Relaxed crystal structures

HfZr3O8 (I-42m), relaxed in r2SCAN:
{"group": "I-42m", "cell": {"a": 5.084, "c": 10.443}, "sites": [["Zr", "2a", 0, 0, 0], ["Zr", "4d", 0, 0.5, 0.25], ["Hf", "2b", 0, 0, 0.5], ["O", "8i", 0.2502, 0.2502, 0.1513], ["O", "8i", 0.2488, 0.2488, 0.4021]]}

Hf3TiO8 (I-42m), relaxed in r2SCAN:
{"group": "I-42m", "cell": {"a": 5.012, "c": 10.408}, "sites": [["Hf", "2a", 0, 0, 0], ["Hf", "4d", 0, 0.5, 0.25], ["Ti", "2b", 0, 0, 0.5], ["O", "8i", 0.208, 0.208, 0.1572], ["O", "8i", 0.2238, 0.2238, 0.4084]]}

CeZr3O8 (I-42m), relaxed in r2SCAN:
{"group": "I-42m", "cell": {"a": 5.182, "c": 10.606}, "sites": [["Zr", "2a", 0, 0, 0], ["Zr", "4d", 0, 0.5, 0.25], ["Ce", "2b", 0, 0, 0.5], ["O", "8i", 0.2569, 0.2569, 0.1527], ["O", "8i", 0.2654, 0.2654, 0.3949]]}
